Relaxed structures: Fm-3m LaMg3(111) on Pnma Fe3C(010)

2 cells of LaMg3(111) on 2 of Fe3C(010), with [10-1] along [100]; the film is strained by −0.8% and −2.2% in the plane and +1.1% along its normal. The learned potential PET-MAD placed the film on the substrate, for up to three pairs of terminations. DFT then relaxed up to 6 Å on each side of the interface, with the rest of the substrate held and the rest of the film rigid, and the same atoms of each slab alone.

The interface (16 C, 48 Fe, 6 La and 18 Mg atoms), relaxed in r2SCAN+rVV10:
88
Lattice="0 5.1679 0 -9.0766 0 0 0 0 38.4" pbc="T T F"
C -7.091 0.647 6.947
C -2.552 0.647 6.947
Fe -6.068 2.386 6.947
Fe -1.529 2.386 6.947
C -8.793 3.231 6.947
C -4.255 3.231 6.947
Fe -5.278 4.97 6.947
Fe -0.74 4.97 6.947
Fe -8.339 1.679 8.177
Fe -3.801 1.679 8.177
Fe -7.545 4.263 8.177
Fe -3.007 4.263 8.177
Fe -6.07 0.905 8.977
Fe -1.532 0.905 8.977
Fe -5.276 3.489 8.977
Fe -0.738 3.489 8.977
Fe -8.337 0.198 10.207
Fe -3.798 0.198 10.207
C -4.822 1.937 10.207
C -0.283 1.937 10.207
Fe -7.547 2.782 10.207
Fe -3.009 2.782 10.207
C -6.524 4.521 10.207
C -1.986 4.521 10.207
Fe -6.07 0.905 11.437
Fe -1.532 0.905 11.437
Fe -5.276 3.489 11.437
Fe -0.738 3.489 11.437
Fe -8.339 1.679 12.237
Fe -3.801 1.679 12.237
Fe -7.545 4.263 12.237
Fe -3.007 4.263 12.237
C -7.091 0.647 13.467
C -2.552 0.647 13.467
Fe -6.068 2.386 13.467
Fe -1.529 2.386 13.467
C -8.793 3.231 13.467
C -4.255 3.231 13.467
Fe -5.278 4.97 13.467
Fe -0.74 4.97 13.467
Fe -8.33 1.697 14.699
Fe -3.809 1.666 14.708
Fe -7.538 4.248 14.708
Fe -3.017 4.282 14.701
Fe -6.089 0.917 15.489
Fe -1.545 0.892 15.522
Fe -5.266 3.513 15.482
Fe -0.736 3.484 15.493
Fe -8.367 0.19 16.705
C -4.785 1.931 16.689
C -0.284 1.916 16.7
Fe -3.013 2.781 16.711
C -6.592 4.522 16.697
C -2.004 4.498 16.731
Fe -3.803 0.172 16.841
Fe -7.564 2.77 16.835
Fe -6.058 0.969 17.883
Fe -5.348 3.528 17.868
Fe -0.685 3.498 17.891
Fe -1.617 0.909 17.965
Fe -8.54 1.497 18.751
Fe -3.848 1.852 18.761
Fe -2.814 4.017 18.812
Fe -7.528 4.492 18.83
Mg -4.923 4.998 20.061
Mg -0.478 3.284 20.39
La -6.472 2.429 20.7
La -1.883 0.669 21.011
Mg -3.479 3.136 22.03
Mg -7.898 0.011 22.078
Mg -4.935 0.368 23.24
Mg -0.441 2.851 23.349
Mg -6.47 2.91 24.084
Mg -1.942 0.286 24.24
La -7.998 0.31 25.36
La -3.46 2.893 25.36
Mg -4.983 0.309 26.482
Mg -0.445 2.893 26.482
Mg -1.958 0.306 27.536
Mg -6.496 2.889 27.536
Mg -8.008 0.31 28.501
Mg -3.47 2.893 28.501
La -5.001 0.31 29.752
La -0.463 2.894 29.752
Mg -1.99 0.307 30.948
Mg -6.528 2.891 30.948
Mg -8.052 0.306 31.5
Mg -3.513 2.89 31.5

The strained slab of Fm-3m LaMg3(111) alone (6 La and 18 Mg atoms), relaxed in r2SCAN+rVV10:
24
Lattice="0 5.1679 0 -9.0766 0 0 0 0 25.6" pbc="T T F"
Mg -0.541 2.581 6.909
Mg -5.079 5.159 6.908
La -6.61 2.576 8.02
La -2.072 5.164 8.021
Mg -3.587 2.58 9.109
Mg -8.126 5.16 9.108
Mg -0.584 2.578 10.208
Mg -5.122 5.163 10.208
Mg -6.63 2.579 11.244
Mg -2.092 5.162 11.244
La -3.614 2.579 12.364
La -8.153 5.163 12.364
Mg -0.6 2.578 13.486
Mg -5.138 5.162 13.486
Mg -6.651 2.575 14.539
Mg -2.113 5.159 14.539
Mg -3.624 2.579 15.505
Mg -8.163 5.163 15.505
La -0.618 2.579 16.756
La -5.156 5.163 16.756
Mg -6.683 2.576 17.951
Mg -2.144 5.16 17.951
Mg -3.668 2.575 18.504
Mg -8.206 5.159 18.504

The interface (16 C, 48 Fe, 6 La and 18 Mg atoms), relaxed in r2SCAN+rVV10:
88
Lattice="0 5.1679 0 -9.0766 0 0 0 0 38.4" pbc="T T F"
Fe -8.339 1.679 6.863
Fe -3.801 1.679 6.863
Fe -7.545 4.263 6.863
Fe -3.007 4.263 6.863
C -7.091 0.647 8.093
C -2.552 0.647 8.093
Fe -6.068 2.386 8.093
Fe -1.529 2.386 8.093
C -8.793 3.231 8.093
C -4.255 3.231 8.093
Fe -5.278 4.97 8.093
Fe -0.74 4.97 8.093
Fe -8.339 1.679 9.324
Fe -3.801 1.679 9.324
Fe -7.545 4.263 9.324
Fe -3.007 4.263 9.324
Fe -6.07 0.905 10.123
Fe -1.532 0.905 10.123
Fe -5.276 3.489 10.123
Fe -0.738 3.489 10.123
Fe -8.337 0.198 11.353
Fe -3.798 0.198 11.353
C -4.822 1.937 11.353
C -0.283 1.937 11.353
Fe -7.547 2.782 11.353
Fe -3.009 2.782 11.353
C -6.524 4.521 11.353
C -1.986 4.521 11.353
Fe -6.07 0.905 12.584
Fe -1.532 0.905 12.584
Fe -5.276 3.489 12.584
Fe -0.738 3.489 12.584
Fe -8.339 1.679 13.383
Fe -3.801 1.679 13.383
Fe -7.545 4.263 13.383
Fe -3.007 4.263 13.383
C -2.569 0.642 14.623
C -7.07 0.655 14.599
Fe -6.046 2.392 14.593
Fe -1.545 2.375 14.603
C -8.814 3.234 14.61
C -4.233 3.232 14.63
Fe -5.267 4.959 14.597
Fe -0.765 4.96 14.598
Fe -8.338 1.671 15.823
Fe -7.559 4.282 15.834
Fe -3.783 1.702 15.868
Fe -3.022 4.283 15.883
Fe -6.066 0.935 16.569
Fe -1.535 0.878 16.632
Fe -0.727 3.483 16.598
Fe -5.268 3.466 16.657
C -0.164 1.848 17.687
C -6.602 4.48 17.698
Fe -7.502 2.73 17.881
C -1.989 4.483 17.909
Fe -3.767 0.216 17.993
C -4.847 1.931 18.013
Fe -3.074 2.764 17.963
Fe -8.329 0.133 18.061
Fe -6.059 0.75 18.918
Fe -1.467 0.972 19.021
Fe -0.699 3.275 18.958
Fe -5.361 3.611 19.085
Mg -2.785 4.186 20.219
Mg -7.408 2.256 20.42
La -4.212 1.603 20.948
La -8.736 4.806 21.222
Mg -1.236 2.156 22.102
Mg -5.661 4.28 22.138
Mg -7.287 1.942 23.431
Mg -2.714 4.585 23.366
Mg -4.252 1.976 24.271
Mg -8.791 4.534 24.413
La -1.236 1.964 25.457
La -5.774 4.548 25.457
Mg -7.298 1.964 26.579
Mg -2.759 4.548 26.579
Mg -4.272 1.96 27.633
Mg -8.811 4.544 27.633
Mg -1.246 1.964 28.598
Mg -5.784 4.548 28.598
La -7.315 1.965 29.849
La -2.777 4.548 29.849
Mg -4.304 1.961 31.045
Mg -8.842 4.545 31.045
Mg -1.289 1.96 31.597
Mg -5.828 4.544 31.597

The interface (16 C, 48 Fe, 6 La and 18 Mg atoms), relaxed in r2SCAN+rVV10:
88
Lattice="0 5.1679 0 -9.0766 0 0 0 0 38.4" pbc="T T F"
Fe -6.07 0.905 6.887
Fe -1.532 0.905 6.887
Fe -5.276 3.489 6.887
Fe -0.738 3.489 6.887
Fe -8.339 1.679 7.687
Fe -3.801 1.679 7.687
Fe -7.545 4.263 7.687
Fe -3.007 4.263 7.687
C -7.091 0.647 8.917
C -2.552 0.647 8.917
Fe -6.068 2.386 8.917
Fe -1.529 2.386 8.917
C -8.793 3.231 8.917
C -4.255 3.231 8.917
Fe -5.278 4.97 8.917
Fe -0.74 4.97 8.917
Fe -8.339 1.679 10.147
Fe -3.801 1.679 10.147
Fe -7.545 4.263 10.147
Fe -3.007 4.263 10.147
Fe -6.07 0.905 10.947
Fe -1.532 0.905 10.947
Fe -5.276 3.489 10.947
Fe -0.738 3.489 10.947
Fe -8.337 0.198 12.177
Fe -3.798 0.198 12.177
C -4.822 1.937 12.177
C -0.283 1.937 12.177
Fe -7.547 2.782 12.177
Fe -3.009 2.782 12.177
C -6.524 4.521 12.177
C -1.986 4.521 12.177
Fe -6.07 0.905 13.407
Fe -1.532 0.905 13.407
Fe -5.276 3.489 13.407
Fe -0.738 3.489 13.407
Fe -8.332 1.687 14.209
Fe -3.812 1.671 14.166
Fe -7.531 4.277 14.233
Fe -2.982 4.265 14.168
C -4.25 3.231 15.311
C -7.061 0.671 15.423
C -2.559 0.653 15.392
C -8.799 3.252 15.423
Fe -6.063 2.43 15.49
Fe -1.516 2.386 15.454
Fe -5.265 4.969 15.522
Fe -0.756 4.994 15.479
Fe -8.363 1.656 16.632
Fe -3.758 1.772 16.586
Fe -3.028 4.224 16.587
Fe -7.622 4.321 16.689
Fe -6.134 0.923 17.504
Fe -0.77 3.479 17.495
Fe -1.581 0.919 17.599
Fe -5.358 3.47 17.723
C -4.62 1.833 18.332
Fe -3.888 0.087 18.478
C -0.2 1.893 18.458
C -2.106 4.473 18.518
Fe -7.576 2.768 18.618
C -6.694 4.535 18.59
Fe -3.103 2.875 18.866
Fe -8.209 0.42 19.081
Mg -5.57 1.067 20.135
Mg -0.585 3.353 20.171
La -2.209 0.685 20.866
La -6.584 3.644 21.198
Mg -8.265 0.962 22.093
Mg -3.518 3.307 22.175
Mg -5.142 0.867 23.288
Mg -0.561 3.481 23.308
Mg -2.102 0.877 24.191
Mg -6.635 3.454 24.384
La -8.161 0.869 25.401
La -3.623 3.453 25.401
Mg -5.146 0.869 26.523
Mg -0.608 3.453 26.523
Mg -2.121 0.865 27.576
Mg -6.659 3.449 27.576
Mg -8.171 0.869 28.542
Mg -3.633 3.453 28.542
La -5.164 0.869 29.793
La -0.626 3.453 29.793
Mg -2.152 0.866 30.988
Mg -6.691 3.45 30.988
Mg -8.214 0.865 31.541
Mg -3.676 3.449 31.541
